Relaxed structures from a DFT study of the etch step (*N)2(*NH)SiF + HF(g) + H2O(g) → (*N)(*NH)SiF2 + *NH + H2O(g) (HF breaking the Si-N back bond (to *N), with H2O as the proton's relay) on β-Si3N4(0001) with 6.0 OH and 6.0 NH per nm²

They can include metastable forms and reference structures, such as a clean host or a free molecule. Learned potentials proposed many of the starting structures, and made any amorphous part.

A slab (FH35N60O8Si45), relaxed in r2SCAN+rVV10 with the first 60 atoms held:
149
Lattice="13.1581 0 0 -6.5791 11.3953 0 0 0 20" pbc="T T F"
H 10.907 0.976 6
H 6.859 1.361 6
H 1.971 1.461 6
H 4.328 4.775 6
H 0.28 5.159 6
H 8.55 5.26 6
H -2.251 8.573 6
H 6.859 8.958 6
H 1.971 9.058 6
H 4.546 1.866 6.36
H -0.657 2.727 6.36
H 9.269 3.005 6.359
H -2.033 5.664 6.36
H 5.922 6.525 6.36
H 2.689 6.803 6.359
H 4.546 9.463 6.36
H -0.657 10.323 6.36
H -3.89 10.602 6.359
N 8.772 0 7.197
Si 10.487 0.212 7.197
Si 7.731 1.379 7.197
Si 1.52 2.207 7.197
N -0.203 2.392 7.197
N 4.609 2.426 7.197
N 8.752 2.779 7.197
N 2.193 3.798 7.197
Si 3.908 4.011 7.197
Si 1.152 5.177 7.197
Si 8.099 6.006 7.197
N -1.97 6.225 7.197
N 6.376 6.191 7.197
N 2.173 6.577 7.197
N -4.386 7.597 7.197
Si -2.672 7.809 7.197
Si 7.731 8.975 7.197
Si 1.52 9.804 7.197
N -0.203 9.989 7.197
N 4.609 10.023 7.197
N -4.406 10.375 7.197
N 4.386 0 8.649
N 10.985 1.02 8.649
N 1.97 1.372 8.649
N 6.783 1.406 8.649
Si 5.059 1.591 8.649
Si -1.152 2.42 8.649
Si 9.251 3.586 8.649
N -2.193 3.799 8.649
N 4.406 4.818 8.649
N 0.203 5.205 8.649
N 8.549 5.171 8.649
Si -1.52 5.389 8.649
Si 5.427 6.218 8.649
Si 2.672 7.384 8.649
N 4.386 7.597 8.649
N -2.173 8.617 8.649
N 1.97 8.969 8.649
N 6.782 9.003 8.649
Si 5.059 9.188 8.649
Si -1.152 10.017 8.649
Si -3.908 11.183 8.649
N 8.772 0 10.118
Si 10.492 0.197 10.098
Si 7.741 1.391 10.098
Si 1.508 2.215 10.091
N -0.219 2.395 10.102
N 4.614 2.411 10.099
N 8.768 2.79 10.1
N 2.193 3.804 10.117
Si 3.914 3.999 10.097
Si 1.16 5.193 10.098
Si 8.085 6.007 10.098
N -1.965 6.206 10.099
N 6.358 6.192 10.099
N 2.185 6.592 10.101
N -4.385 7.595 10.116
Si -2.665 7.796 10.1
Si 7.739 8.983 10.098
Si 1.502 9.807 10.098
N -0.223 9.996 10.101
N 4.614 10.005 10.1
N -4.399 10.39 10.101
N 10.995 0.994 11.549
N 1.964 1.391 11.542
N 6.799 1.428 11.549
N 4.414 4.795 11.548
N 0.218 5.227 11.549
N 8.522 5.172 11.548
N -2.165 8.593 11.55
N 1.941 8.974 11.549
N 6.795 8.998 11.541
Si 5.078 1.586 11.56
Si -1.164 2.401 11.566
Si 9.246 3.604 11.564
Si -1.504 5.39 11.566
Si 5.416 6.206 11.564
Si 2.664 7.407 11.564
Si 5.081 9.182 11.563
Si -1.17 10.003 11.567
Si -3.92 11.196 11.568
N 4.382 0.003 11.664
N -2.189 3.796 11.669
N 4.383 7.596 11.664
N -4.449 10.339 12.94
Si 10.47 0.219 13.016
Si 7.732 1.358 13.014
Si 1.538 2.236 12.976
N -0.159 2.407 12.978
N 4.566 2.452 12.963
N 8.758 2.732 12.969
Si 3.89 4.028 13.014
Si 1.146 5.168 13.016
Si 8.116 6.014 13.016
N -2.017 6.25 12.966
N 6.409 6.209 12.972
N 2.174 6.538 12.971
Si -2.697 7.832 13.024
Si 7.726 8.956 13.014
Si 1.535 9.815 13.017
N -0.167 10.016 12.968
N 4.57 10.043 12.964
N 8.772 0 13.14
N 2.19 3.808 13.141
N 8.766 7.594 13.138
H 9.525 2.642 13.634
H -0.465 3.123 13.637
H -2.479 5.631 13.632
H 2.941 6.451 13.638
H 6.111 6.93 13.63
H 4.13 9.421 13.642
H -0.486 10.707 13.646
H 4.176 1.824 13.66
H -3.91 10.523 13.779
F 2.051 1.401 14.238
H 5.257 5.209 14.247
O 10.918 1.088 14.323
O 6.76 1.321 14.326
H 11.845 1.367 14.279
H 6.071 2 14.293
H 8.451 4.236 14.25
O 4.343 4.888 14.323
O 0.166 5.116 14.319
O 8.642 5.185 14.319
H -0.564 5.753 14.251
H 1.86 8.045 14.267
O -2.23 8.667 14.341
O 6.753 8.892 14.324
H -1.311 8.964 14.285
O 2.06 8.992 14.324
H 6.065 9.572 14.305

A slab (FH35N60O8Si45), relaxed in r2SCAN+rVV10 with the first 60 atoms held:
149
Lattice="13.1581 0 0 -6.5791 11.3953 0 0 0 25" pbc="T T F"
H 10.907 0.976 6
H 6.859 1.361 6
H 1.971 1.461 6
H 4.328 4.775 6
H 0.28 5.159 6
H 8.55 5.26 6
H -2.251 8.573 6
H 6.859 8.958 6
H 1.971 9.058 6
H 4.546 1.866 6.36
H -0.657 2.727 6.36
H 9.269 3.005 6.359
H -2.033 5.664 6.36
H 5.922 6.525 6.36
H 2.689 6.803 6.359
H 4.546 9.463 6.36
H -0.657 10.323 6.36
H -3.89 10.602 6.359
N 8.772 0 7.197
Si 10.487 0.212 7.197
Si 7.731 1.379 7.197
Si 1.52 2.207 7.197
N -0.203 2.392 7.197
N 4.609 2.426 7.197
N 8.752 2.779 7.197
N 2.193 3.798 7.197
Si 3.908 4.011 7.197
Si 1.152 5.177 7.197
Si 8.099 6.006 7.197
N -1.97 6.225 7.197
N 6.376 6.191 7.197
N 2.173 6.577 7.197
N -4.386 7.597 7.197
Si -2.672 7.809 7.197
Si 7.731 8.975 7.197
Si 1.52 9.804 7.197
N -0.203 9.989 7.197
N 4.609 10.023 7.197
N -4.406 10.375 7.197
N 4.386 0 8.649
N 10.985 1.02 8.649
N 1.97 1.372 8.649
N 6.783 1.406 8.649
Si 5.059 1.591 8.649
Si -1.152 2.42 8.649
Si 9.251 3.586 8.649
N -2.193 3.799 8.649
N 4.406 4.818 8.649
N 0.203 5.205 8.649
N 8.549 5.171 8.649
Si -1.52 5.389 8.649
Si 5.427 6.218 8.649
Si 2.672 7.384 8.649
N 4.386 7.597 8.649
N -2.173 8.617 8.649
N 1.97 8.969 8.649
N 6.782 9.003 8.649
Si 5.059 9.188 8.649
Si -1.152 10.017 8.649
Si -3.908 11.183 8.649
N 8.772 0 10.119
Si 10.492 0.197 10.098
Si 7.741 1.39 10.098
Si 1.508 2.215 10.091
N -0.219 2.395 10.102
N 4.614 2.411 10.099
N 8.768 2.79 10.1
N 2.193 3.804 10.117
Si 3.914 3.999 10.097
Si 1.159 5.193 10.098
Si 8.085 6.007 10.098
N -1.965 6.206 10.099
N 6.358 6.192 10.099
N 2.185 6.592 10.101
N -4.384 7.595 10.115
Si -2.665 7.796 10.1
Si 7.739 8.983 10.098
Si 1.502 9.806 10.098
N -0.223 9.996 10.101
N 4.614 10.005 10.099
N -4.398 10.39 10.1
N 10.995 0.994 11.549
N 1.964 1.391 11.542
N 6.799 1.429 11.549
N 4.414 4.795 11.548
N 0.218 5.227 11.549
N 8.522 5.172 11.548
N 1.941 8.974 11.549
N 6.795 8.998 11.542
Si 5.078 1.586 11.56
Si -1.164 2.401 11.566
Si 9.246 3.604 11.564
Si -1.504 5.39 11.566
Si 5.416 6.206 11.563
Si 2.664 7.407 11.564
N -2.165 8.593 11.55
Si 5.081 9.182 11.563
Si -1.17 10.003 11.567
Si -3.92 11.196 11.568
N 4.382 0.003 11.664
N -2.189 3.796 11.669
N 4.384 7.596 11.664
N -4.449 10.339 12.94
Si 10.469 0.219 13.015
Si 7.732 1.358 13.014
Si 1.538 2.236 12.976
N -0.159 2.407 12.977
N 4.566 2.452 12.963
N 8.758 2.733 12.969
Si 3.891 4.028 13.014
Si 1.146 5.168 13.016
Si 8.116 6.015 13.016
N -2.018 6.25 12.966
N 6.409 6.209 12.973
N 2.175 6.537 12.971
Si -2.697 7.832 13.024
Si 7.726 8.956 13.014
Si 1.535 9.815 13.017
N -0.167 10.017 12.968
N 4.57 10.043 12.964
N 8.772 0 13.14
N 2.19 3.808 13.141
N 8.766 7.595 13.138
H 9.525 2.642 13.634
H -0.465 3.123 13.637
H -2.478 5.63 13.633
H 2.941 6.451 13.638
H 6.111 6.931 13.63
H 4.131 9.421 13.642
H -0.486 10.709 13.646
H 4.176 1.824 13.66
H -3.909 10.522 13.778
F 2.051 1.401 14.237
H 5.258 5.209 14.244
O 10.918 1.087 14.323
O 6.76 1.322 14.326
H 11.845 1.367 14.28
H 6.071 2 14.294
H 8.45 4.236 14.251
O 4.344 4.888 14.323
O 0.167 5.116 14.32
O 8.641 5.185 14.32
H -0.562 5.754 14.256
H 1.859 8.046 14.268
O -2.23 8.667 14.34
O 6.754 8.892 14.325
H -1.311 8.966 14.284
O 2.059 8.993 14.325
H 6.066 9.572 14.308

A slab (F2H38N60O9Si45), relaxed in r2SCAN+rVV10 with the first 60 atoms held:
154
Lattice="13.1581 0 0 -6.5791 11.3953 0 0 0 25" pbc="T T F"
H 10.907 0.976 6
H 6.859 1.361 6
H 1.971 1.461 6
H 4.328 4.775 6
H 0.28 5.159 6
H 8.55 5.26 6
H -2.251 8.573 6
H 6.859 8.958 6
H 1.971 9.058 6
H 4.546 1.866 6.36
H -0.657 2.727 6.36
H 9.269 3.005 6.359
H -2.033 5.664 6.36
H 5.922 6.525 6.36
H 2.689 6.803 6.359
H 4.546 9.463 6.36
H -0.657 10.323 6.36
H -3.89 10.602 6.359
N 8.772 0 7.197
Si 10.487 0.212 7.197
Si 7.731 1.379 7.197
Si 1.52 2.207 7.197
N -0.203 2.392 7.197
N 4.609 2.426 7.197
N 8.752 2.779 7.197
N 2.193 3.798 7.197
Si 3.908 4.011 7.197
Si 1.152 5.177 7.197
Si 8.099 6.006 7.197
N -1.97 6.225 7.197
N 6.376 6.191 7.197
N 2.173 6.577 7.197
N -4.386 7.597 7.197
Si -2.672 7.809 7.197
Si 7.731 8.975 7.197
Si 1.52 9.804 7.197
N -0.203 9.989 7.197
N 4.609 10.023 7.197
N -4.406 10.375 7.197
N 4.386 0 8.649
N 10.985 1.02 8.649
N 1.97 1.372 8.649
N 6.783 1.406 8.649
Si 5.059 1.591 8.649
Si -1.152 2.42 8.649
Si 9.251 3.586 8.649
N -2.193 3.799 8.649
N 4.406 4.818 8.649
N 0.203 5.205 8.649
N 8.549 5.171 8.649
Si -1.52 5.389 8.649
Si 5.427 6.218 8.649
Si 2.672 7.384 8.649
N 4.386 7.597 8.649
N -2.173 8.617 8.649
N 1.97 8.969 8.649
N 6.782 9.003 8.649
Si 5.059 9.188 8.649
Si -1.152 10.017 8.649
Si -3.908 11.183 8.649
N 8.772 0 10.119
Si 10.492 0.198 10.098
Si 7.743 1.393 10.098
Si 1.51 2.213 10.091
N -0.216 2.391 10.1
N 4.618 2.411 10.1
N 8.77 2.792 10.102
N 2.198 3.801 10.119
Si 3.917 3.997 10.092
Si 1.159 5.188 10.1
Si 8.087 6.005 10.102
N -1.963 6.21 10.101
N 6.359 6.194 10.098
N 2.183 6.589 10.101
N 8.77 7.594 10.113
Si -2.669 7.799 10.099
Si 7.738 8.982 10.097
Si 1.5 9.807 10.098
N -0.225 9.995 10.102
N 4.61 10.004 10.098
N -4.405 10.393 10.1
N 1.97 1.394 11.543
N 6.803 1.428 11.549
N 4.423 4.796 11.545
N -2.203 8.619 11.539
N 1.94 8.974 11.549
N 6.789 8.997 11.539
N 10.998 0.992 11.55
Si 5.084 1.58 11.556
Si -1.162 2.401 11.563
Si 9.254 3.607 11.568
N 0.223 5.203 11.554
N 8.519 5.17 11.554
Si -1.503 5.397 11.572
Si 5.421 6.214 11.558
Si 2.657 7.406 11.562
Si 5.076 9.182 11.56
Si -1.178 10 11.565
Si -3.92 11.195 11.567
N 4.381 0.006 11.664
N -2.181 3.795 11.662
N 4.378 7.595 11.665
N -1.998 6.294 12.923
N -4.46 10.347 12.942
Si 10.47 0.218 13.016
Si 7.736 1.358 13.016
Si 1.543 2.232 12.98
N -0.153 2.401 12.975
N 4.574 2.445 12.963
N 8.764 2.729 12.968
Si 3.899 4.015 12.991
Si 1.134 5.161 13.021
Si 8.13 6.009 13.032
N 6.404 6.213 12.98
N 2.169 6.531 12.972
Si -2.704 7.835 13.018
Si 7.72 8.96 13.012
Si 1.528 9.814 13.015
N -0.171 10.012 12.961
N 4.565 10.039 12.964
N 8.755 7.6 13.136
N 2.193 11.391 13.145
N 2.208 3.807 13.159
H 4.164 1.813 13.646
H 9.524 2.656 13.643
H -0.474 3.116 13.628
H 2.946 6.456 13.625
H 6.137 6.981 13.599
H 4.113 9.417 13.632
H -0.503 10.68 13.653
H -1.878 5.805 13.803
H -3.913 10.521 13.777
H 5.317 5.266 14.091
F 2.063 1.401 14.241
H 1.823 8.032 14.232
O 10.923 1.079 14.326
O 6.762 1.327 14.327
H 11.85 1.356 14.288
H 6.064 1.995 14.274
H 8.42 4.229 14.267
O 4.425 4.886 14.291
O 0.111 5.114 14.285
O -2.253 8.668 14.344
H -1.317 8.908 14.328
O 6.736 8.897 14.317
O 2.045 8.973 14.319
H 6.042 9.572 14.274
O 8.581 5.18 14.354
H 0.455 4.718 15.117
H 3.83 4.708 15.896
F 1.04 3.926 16.412
H 1.985 4.171 16.575
O 3.375 4.56 16.755
H 3.501 5.357 17.277

A slab (F2H38N60O9Si45), relaxed in r2SCAN+rVV10 with the first 60 atoms held:
154
Lattice="13.1581 0 0 -6.5791 11.3953 0 0 0 25" pbc="T T F"
H 10.907 0.976 6
H 6.859 1.361 6
H 1.971 1.461 6
H 4.328 4.775 6
H 0.28 5.159 6
H 8.55 5.26 6
H -2.251 8.573 6
H 6.859 8.958 6
H 1.971 9.058 6
H 4.546 1.866 6.36
H -0.657 2.727 6.36
H 9.269 3.005 6.359
H -2.033 5.664 6.36
H 5.922 6.525 6.36
H 2.689 6.803 6.359
H 4.546 9.463 6.36
H -0.657 10.323 6.36
H -3.89 10.602 6.359
N 8.772 0 7.197
Si 10.487 0.212 7.197
Si 7.731 1.379 7.197
Si 1.52 2.207 7.197
N -0.203 2.392 7.197
N 4.609 2.426 7.197
N 8.752 2.779 7.197
N 2.193 3.798 7.197
Si 3.908 4.011 7.197
Si 1.152 5.177 7.197
Si 8.099 6.006 7.197
N -1.97 6.225 7.197
N 6.376 6.191 7.197
N 2.173 6.577 7.197
N -4.386 7.597 7.197
Si -2.672 7.809 7.197
Si 7.731 8.975 7.197
Si 1.52 9.804 7.197
N -0.203 9.989 7.197
N 4.609 10.023 7.197
N -4.406 10.375 7.197
N 4.386 0 8.649
N 10.985 1.02 8.649
N 1.97 1.372 8.649
N 6.783 1.406 8.649
Si 5.059 1.591 8.649
Si -1.152 2.42 8.649
Si 9.251 3.586 8.649
N -2.193 3.799 8.649
N 4.406 4.818 8.649
N 0.203 5.205 8.649
N 8.549 5.171 8.649
Si -1.52 5.389 8.649
Si 5.427 6.218 8.649
Si 2.672 7.384 8.649
N 4.386 7.597 8.649
N -2.173 8.617 8.649
N 1.97 8.969 8.649
N 6.782 9.003 8.649
Si 5.059 9.188 8.649
Si -1.152 10.017 8.649
Si -3.908 11.183 8.649
Si 10.485 0.203 10.099
Si 7.739 1.388 10.096
Si 1.512 2.217 10.088
N -0.215 2.391 10.1
N 4.614 2.411 10.098
N 8.761 2.791 10.096
N 2.194 3.806 10.115
Si 3.914 3.999 10.096
Si 1.161 5.195 10.1
Si 8.086 6.007 10.095
N -1.963 6.204 10.102
N 6.361 6.198 10.096
N 2.19 6.592 10.101
N -4.383 7.596 10.12
Si -2.661 7.793 10.099
Si 7.739 8.982 10.098
Si 1.502 9.804 10.099
N -0.224 9.992 10.101
N 4.62 10.012 10.104
N -4.401 10.39 10.102
N 2.188 11.392 10.111
N 10.955 1.019 11.543
N 1.998 1.401 11.534
N 6.795 1.423 11.544
N 4.419 4.798 11.544
N 8.525 5.171 11.543
N 1.944 8.972 11.547
Si 5.078 1.584 11.558
Si -1.164 2.395 11.563
Si 9.247 3.597 11.561
N 0.222 5.224 11.552
Si -1.498 5.378 11.568
Si 5.413 6.213 11.554
Si 2.667 7.407 11.567
N -2.164 8.591 11.551
N 6.796 8.993 11.554
Si 5.075 9.202 11.578
Si -1.162 9.999 11.569
Si -3.914 11.202 11.562
N 10.966 3.793 11.661
N 4.389 7.606 11.671
N -2.193 11.392 11.669
N -0.134 2.372 12.925
N -4.444 10.345 12.948
Si 10.466 0.245 13.018
Si 7.728 1.355 13.009
Si 1.539 2.247 12.959
N 4.573 2.454 12.96
N 8.739 2.743 12.97
Si 3.898 4.031 13.01
Si 1.141 5.16 13.027
Si 8.123 6.008 13.005
N -2.005 6.243 12.969
N 6.416 6.213 12.959
N 2.176 6.53 12.964
Si -2.678 7.82 13.02
Si 7.747 8.953 12.99
Si 1.545 9.808 13.019
N -0.165 10.002 12.972
N 4.603 10.094 12.96
N 2.203 3.808 13.143
N -4.378 7.59 13.145
N 2.184 11.392 13.125
H 9.518 2.63 13.621
H -2.442 5.621 13.648
H 2.93 6.465 13.646
H 6.082 6.916 13.613
H -0.473 10.707 13.641
H 4.19 1.829 13.663
H -3.812 10.447 13.737
H -0.618 2.597 13.786
H 4.429 9.507 13.769
O 10.899 1.229 14.241
H 8.455 4.235 14.24
H 5.287 5.182 14.235
O 6.755 1.315 14.323
F 2.029 1.418 14.254
H 6.075 2.003 14.294
O 4.367 4.882 14.322
O 8.622 5.189 14.325
H -0.527 5.779 14.3
H 1.843 8.047 14.287
O -2.235 8.67 14.339
H -1.319 8.983 14.28
O 2.05 8.992 14.336
O 0.201 5.142 14.353
O 6.782 8.909 14.353
H 7.216 8.407 15.054
H 10.875 0.914 15.173
H 6.799 10.485 15.248
H 0.861 0.476 15.475
O -6.222 11.178 15.921
H 12.208 0.176 16.43
F 11.273 0.404 16.662

A slab (F2H38N60O9Si45), relaxed in r2SCAN+rVV10 with the first 60 atoms held:
154
Lattice="13.1581 0 0 -6.5791 11.3953 0 0 0 25" pbc="T T F"
H 10.907 0.976 6
H 6.859 1.361 6
H 1.971 1.461 6
H 4.328 4.775 6
H 0.28 5.159 6
H 8.55 5.26 6
H -2.251 8.573 6
H 6.859 8.958 6
H 1.971 9.058 6
H 4.546 1.866 6.36
H -0.657 2.727 6.36
H 9.269 3.005 6.359
H -2.033 5.664 6.36
H 5.922 6.525 6.36
H 2.689 6.803 6.359
H 4.546 9.463 6.36
H -0.657 10.323 6.36
H -3.89 10.602 6.359
N 8.772 0 7.197
Si 10.487 0.212 7.197
Si 7.731 1.379 7.197
Si 1.52 2.207 7.197
N -0.203 2.392 7.197
N 4.609 2.426 7.197
N 8.752 2.779 7.197
N 2.193 3.798 7.197
Si 3.908 4.011 7.197
Si 1.152 5.177 7.197
Si 8.099 6.006 7.197
N -1.97 6.225 7.197
N 6.376 6.191 7.197
N 2.173 6.577 7.197
N -4.386 7.597 7.197
Si -2.672 7.809 7.197
Si 7.731 8.975 7.197
Si 1.52 9.804 7.197
N -0.203 9.989 7.197
N 4.609 10.023 7.197
N -4.406 10.375 7.197
N 4.386 0 8.649
N 10.985 1.02 8.649
N 1.97 1.372 8.649
N 6.783 1.406 8.649
Si 5.059 1.591 8.649
Si -1.152 2.42 8.649
Si 9.251 3.586 8.649
N -2.193 3.799 8.649
N 4.406 4.818 8.649
N 0.203 5.205 8.649
N 8.549 5.171 8.649
Si -1.52 5.389 8.649
Si 5.427 6.218 8.649
Si 2.672 7.384 8.649
N 4.386 7.597 8.649
N -2.173 8.617 8.649
N 1.97 8.969 8.649
N 6.782 9.003 8.649
Si 5.059 9.188 8.649
Si -1.152 10.017 8.649
Si -3.908 11.183 8.649
Si 10.487 0.198 10.099
Si 7.741 1.389 10.095
Si 1.511 2.216 10.089
N -0.216 2.392 10.101
N 4.615 2.414 10.097
N 8.765 2.79 10.098
N 2.193 3.807 10.122
Si 3.915 4.001 10.097
Si 1.16 5.195 10.096
Si 8.086 6.007 10.098
N -1.965 6.204 10.102
N 6.358 6.194 10.1
N 2.188 6.591 10.101
N -4.383 7.595 10.115
Si -2.664 7.794 10.101
Si 7.739 8.982 10.099
Si 1.501 9.806 10.096
N -0.224 9.993 10.101
N 4.617 10.008 10.103
N -4.398 10.389 10.101
N 2.189 11.393 10.109
N 10.973 1.001 11.547
N 1.992 1.4 11.532
N 6.797 1.428 11.543
N 4.414 4.802 11.55
N 0.217 5.227 11.55
N 8.525 5.171 11.547
N 1.941 8.972 11.545
N 6.799 8.996 11.546
Si 5.079 1.585 11.555
Si -1.163 2.388 11.566
Si 9.246 3.598 11.564
Si -1.508 5.379 11.567
Si 5.417 6.215 11.566
Si 2.668 7.409 11.562
N -2.161 8.588 11.552
Si 5.086 9.197 11.575
Si -1.168 9.999 11.568
Si -3.915 11.197 11.565
N 4.387 0.001 11.664
N 10.969 3.789 11.669
N 4.387 7.607 11.673
N -0.133 2.368 12.937
N -4.446 10.343 12.94
Si 10.469 0.238 13.027
Si 7.73 1.354 13.007
Si 1.547 2.227 12.969
N 4.574 2.455 12.96
N 8.748 2.735 12.97
Si 3.899 4.029 13.012
Si 1.151 5.161 13.003
Si 8.117 6.012 13.015
N -2.006 6.238 12.979
N 6.409 6.209 12.977
N 2.178 6.531 12.963
Si -2.69 7.826 13.027
Si 7.735 8.957 13.016
Si 1.537 9.815 13.009
N -0.168 10.006 12.971
N 4.59 10.069 12.981
N 8.773 7.59 13.134
N 2.186 11.392 13.109
N 2.196 3.806 13.165
H 4.179 1.823 13.65
H 9.515 2.639 13.636
H -2.502 5.62 13.623
H 2.942 6.452 13.633
H 6.116 6.935 13.632
H -0.479 10.707 13.643
H 4.171 9.445 13.669
H -0.584 2.745 13.761
H -3.914 10.535 13.781
F 2.101 1.409 14.23
H 8.458 4.23 14.236
H -0.588 5.757 14.211
O 10.821 1.163 14.309
O 6.757 1.312 14.32
H 6.072 1.995 14.285
O 4.347 4.878 14.335
O 0.182 5.165 14.332
H 5.259 5.207 14.259
O 8.644 5.18 14.316
H 1.86 8.049 14.263
O -2.22 8.658 14.343
O 6.778 8.88 14.337
H -1.306 8.973 14.271
O 2.067 8.994 14.318
H 6.146 9.608 14.391
H 11.624 1.078 14.861
H 0.538 4.04 15.665
F -0.288 1.137 15.926
H 0.156 2.005 16.071
H 1.768 3.233 16.131
O 0.817 3.31 16.256

A slab (F2H36N60O8Si45), relaxed in r2SCAN+rVV10 with the first 60 atoms held:
151
Lattice="13.1581 0 0 -6.5791 11.3953 0 0 0 25" pbc="T T F"
H 10.907 0.976 6
H 6.859 1.361 6
H 1.971 1.461 6
H 4.328 4.775 6
H 0.28 5.159 6
H 8.55 5.26 6
H -2.251 8.573 6
H 6.859 8.958 6
H 1.971 9.058 6
H 4.546 1.866 6.36
H -0.657 2.727 6.36
H 9.269 3.005 6.359
H -2.033 5.664 6.36
H 5.922 6.525 6.36
H 2.689 6.803 6.359
H 4.546 9.463 6.36
H -0.657 10.323 6.36
H -3.89 10.602 6.359
N 8.772 0 7.197
Si 10.487 0.212 7.197
Si 7.731 1.379 7.197
Si 1.52 2.207 7.197
N -0.203 2.392 7.197
N 4.609 2.426 7.197
N 8.752 2.779 7.197
N 2.193 3.798 7.197
Si 3.908 4.011 7.197
Si 1.152 5.177 7.197
Si 8.099 6.006 7.197
N -1.97 6.225 7.197
N 6.376 6.191 7.197
N 2.173 6.577 7.197
N -4.386 7.597 7.197
Si -2.672 7.809 7.197
Si 7.731 8.975 7.197
Si 1.52 9.804 7.197
N -0.203 9.989 7.197
N 4.609 10.023 7.197
N -4.406 10.375 7.197
N 4.386 0 8.649
N 10.985 1.02 8.649
N 1.97 1.372 8.649
N 6.783 1.406 8.649
Si 5.059 1.591 8.649
Si -1.152 2.42 8.649
Si 9.251 3.586 8.649
N -2.193 3.799 8.649
N 4.406 4.818 8.649
N 0.203 5.205 8.649
N 8.549 5.171 8.649
Si -1.52 5.389 8.649
Si 5.427 6.218 8.649
Si 2.672 7.384 8.649
N 4.386 7.597 8.649
N -2.173 8.617 8.649
N 1.97 8.969 8.649
N 6.782 9.003 8.649
Si 5.059 9.188 8.649
Si -1.152 10.017 8.649
Si -3.908 11.183 8.649
N 8.772 0.012 10.119
Si 10.494 0.208 10.103
Si 7.739 1.402 10.101
Si 1.507 2.216 10.079
N -0.218 2.4 10.109
N 4.631 2.423 10.095
N 8.779 2.794 10.107
Si 3.911 4 10.106
Si 1.16 5.198 10.106
Si 8.081 5.991 10.104
N -1.968 6.2 10.101
N 6.349 6.166 10.11
N 2.187 6.597 10.1
N 8.768 7.578 10.117
Si -2.671 7.791 10.097
Si 7.74 8.968 10.094
Si 1.509 9.818 10.092
N -0.216 9.988 10.099
N 4.616 10.014 10.098
N -4.38 10.351 10.084
N 2.189 3.805 10.152
N 2.077 1.326 11.4
Si 2.687 7.436 11.542
N -2.169 8.589 11.548
N 1.958 8.993 11.54
N 6.799 9.008 11.54
Si -3.875 11.147 11.538
N 10.997 1.004 11.557
N 6.79 1.448 11.552
Si 5.068 1.583 11.555
Si -1.129 2.394 11.6
Si 9.266 3.594 11.579
N 4.357 4.801 11.581
N 8.535 5.162 11.554
N 0.221 5.256 11.565
Si -1.507 5.391 11.571
Si 5.401 6.196 11.574
Si 5.088 9.199 11.563
Si -1.148 9.982 11.571
N -2.156 3.787 11.707
N 4.401 7.61 11.652
N -2.161 11.375 11.676
H 2.45 1.952 12.098
H 0.228 1.158 12.795
N 4.455 2.44 12.933
N -4.45 10.347 12.935
Si 10.451 0.238 13.025
Si 7.719 1.367 13.016
N -0.109 2.108 12.994
N 8.755 2.734 12.98
Si 1.12 5.309 13.045
Si 8.113 6.011 13.017
N -2.049 6.249 12.961
N 6.405 6.198 12.974
N 2.217 6.596 12.955
Si -2.713 7.837 13.022
Si 7.723 8.964 13.015
Si 1.547 9.815 13.017
N -0.156 9.978 12.977
N 4.575 10.067 12.966
N 8.755 0.007 13.13
Si 3.817 4.031 13.056
N 8.753 7.597 13.134
N 2.095 3.911 13.359
H 4.075 1.795 13.62
H -2.518 5.625 13.619
H 2.976 6.507 13.627
H 6.108 6.914 13.638
H 9.518 2.623 13.65
H 4.154 9.442 13.652
H -0.482 10.669 13.651
H -3.908 10.537 13.77
Si 1.131 2.685 14.039
H -0.681 5.899 14.133
H 5.292 5.16 14.215
O 10.841 1.119 14.339
O 6.724 1.325 14.312
F 2.092 1.445 14.343
H 11.704 1.563 14.26
H 6.031 1.998 14.29
H 8.463 4.24 14.26
O 4.375 4.86 14.343
O 8.64 5.192 14.325
O 0.122 5.375 14.317
H 1.872 8.081 14.327
O -2.243 8.665 14.339
H -1.317 8.945 14.296
O 6.753 8.903 14.326
O 2.093 9.022 14.334
H 6.073 9.591 14.323
F 0.524 2.982 15.458
